Relaxed surfaces of LiHf3N4 (I4/mmm)

Miller indices refer to the conventional cell with roughly a = 4.5 Å, c = 9.0 Å. A slab's termination, or an adsorbate's site, needn't be the most stable one. Unless it was free, the lattice is the bulk crystal's, which may come from another functional.

A (001) slab (6 Hf, 2 Li and 8 N atoms), relaxed in r2SCAN with the first 8 atoms held:
16
Lattice="4.4566 0 0 0 4.4566 0 0 0 21.7816" pbc="T T F"
Li 0 0 9.802
N 2.228 0 9.802
N 0 2.228 9.802
Hf 2.228 2.228 9.802
Hf 2.228 0 12.042
Hf 0 2.228 12.042
N 2.228 2.228 11.979
N 0 0 12.104
N 0 0 7.447
N 2.228 2.228 7.555
Hf 2.228 0 7.703
Hf 0 2.228 7.703
N 2.228 0 14.137
N 0 2.228 14.137
Li 2.228 2.228 14.18
Hf 0 0 14.258

A (001) slab (6 Hf, 2 Li and 8 N atoms), relaxed in r2SCAN with the first 8 atoms held:
16
Lattice="4.4566 0 0 0 4.4566 0 0 0 21.7816" pbc="T T F"
N 0 0 6.197
N 2.228 2.228 6.305
Hf 2.228 0 6.453
Hf 0 2.228 6.453
Li 0 0 8.552
N 2.228 0 8.552
N 0 2.228 8.552
Hf 2.228 2.228 8.552
N 2.228 2.228 10.727
Hf 2.228 0 10.87
Hf 0 2.228 10.87
N 0 0 10.977
N 2.228 0 12.956
N 0 2.228 12.956
Li 2.228 2.228 13.005
Hf 0 0 13.087

A (001) slab (6 Hf, 2 Li and 8 N atoms), relaxed in r2SCAN with the first 8 atoms held:
16
Lattice="4.4566 0 0 0 4.4566 0 0 0 21.7816" pbc="T T F"
Hf 0 0 6.274
N 2.228 0 6.395
N 0 2.228 6.395
Li 2.228 2.228 6.351
N 0 0 8.427
Hf 2.228 0 8.49
Hf 0 2.228 8.49
N 2.228 2.228 8.552
Li 0 0 10.752
N 2.228 0 10.805
N 0 2.228 10.805
Hf 2.228 2.228 10.759
Hf 2.228 0 12.884
Hf 0 2.228 12.884
N 2.228 2.228 13.01
N 0 0 13.155

A (001) slab with H added as an adsorbate (1 H, 12 Hf, 4 Li and 16 N atoms), relaxed in r2SCAN with the first 16 atoms held:
33
Lattice="4.4566 4.4566 0 -4.4566 4.4566 0 0 0 21.7816" pbc="T T F"
N 0 0 6.197
N 0 4.457 6.197
N -2.228 2.228 6.305
N 2.228 2.228 6.305
Hf 0 2.228 6.453
Hf -2.228 4.457 6.453
Hf 2.228 4.457 6.453
Hf 0 6.685 6.453
Li 0 0 8.552
Hf -2.228 2.228 8.552
N 0 2.228 8.552
Hf 2.228 2.228 8.552
N -2.228 4.457 8.552
Li 0 4.457 8.552
N 2.228 4.457 8.552
N 0 6.685 8.552
Hf -0.009 6.685 10.746
N -2.221 2.228 10.757
Hf 0.002 2.228 10.766
N 2.215 2.228 10.772
Hf -2.221 4.456 10.824
Hf 2.236 4.457 10.824
N -4.45 4.452 10.95
N 0.007 4.461 10.95
Li 2.072 6.685 12.837
Li 2.224 2.228 13.01
N -2.217 4.418 12.957
N 2.239 4.496 12.957
Hf 0.032 4.573 13.045
N -0.005 6.685 12.951
Hf 0.032 8.797 13.045
N 0.073 2.228 13.055
H -0.679 2.228 13.753

A (001) slab with H added as an adsorbate (1 H, 12 Hf, 4 Li and 16 N atoms), relaxed in r2SCAN with the first 16 atoms held:
33
Lattice="4.4566 4.4566 0 -4.4566 4.4566 0 0 0 21.7816" pbc="T T F"
Hf 0 0 6.274
Hf 0 4.457 6.274
Li -2.228 2.228 6.351
N 0 2.228 6.395
Li 2.228 2.228 6.351
N -2.228 4.457 6.395
N 2.228 4.457 6.395
N 0 6.685 6.395
N 0 0 8.427
N 0 4.457 8.427
Hf 0 2.228 8.49
Hf -2.228 4.457 8.49
Hf 2.228 4.457 8.49
Hf 0 6.685 8.49
N -2.228 2.228 8.552
N 2.228 2.228 8.552
N 0 2.228 10.816
Hf -2.228 2.312 10.753
Li -4.45 4.457 10.813
N -2.228 4.457 10.759
Li -0.007 4.457 10.814
N 2.228 4.457 10.813
Hf -2.228 6.601 10.753
N 0 6.685 10.816
Hf 0 2.228 12.896
Hf 2.228 4.457 12.853
Hf 0 6.685 12.896
N -2.228 2.23 12.97
N -2.228 6.683 12.97
N 0.022 4.457 13.127
N 4.435 4.457 13.127
Hf -2.228 4.457 13.207
H -2.226 4.457 15.089
